Relaxed crystal structures

Cd5TeSe4 (R3m), relaxed in r2SCAN+rVV10:
{"group": "R3m", "cell": {"a": 4.373, "c": 107.108}, "sites": [["Cd", "3a", 0, 0, 0], ["Cd", "3a", 0, 0, 0.7035], ["Cd", "3a", 0, 0, 0.4026], ["Cd", "3a", 0, 0, 0.1061], ["Cd", "3a", 0, 0, 0.8051], ["Cd", "3a", 0, 0, 0.5042], ["Cd", "3a", 0, 0, 0.2034], ["Cd", "3a", 0, 0, 0.9025], ["Cd", "3a", 0, 0, 0.6016], ["Cd", "3a", 0, 0, 0.3008], ["Te", "3a", 0, 0, 0.0263], ["Te", "3a", 0, 0, 0.4289], ["Se", "3a", 0, 0, 0.7281], ["Se", "3a", 0, 0, 0.1306], ["Se", "3a", 0, 0, 0.8298], ["Se", "3a", 0, 0, 0.5289], ["Se", "3a", 0, 0, 0.2281], ["Se", "3a", 0, 0, 0.9272], ["Se", "3a", 0, 0, 0.6263], ["Se", "3a", 0, 0, 0.3255]]}
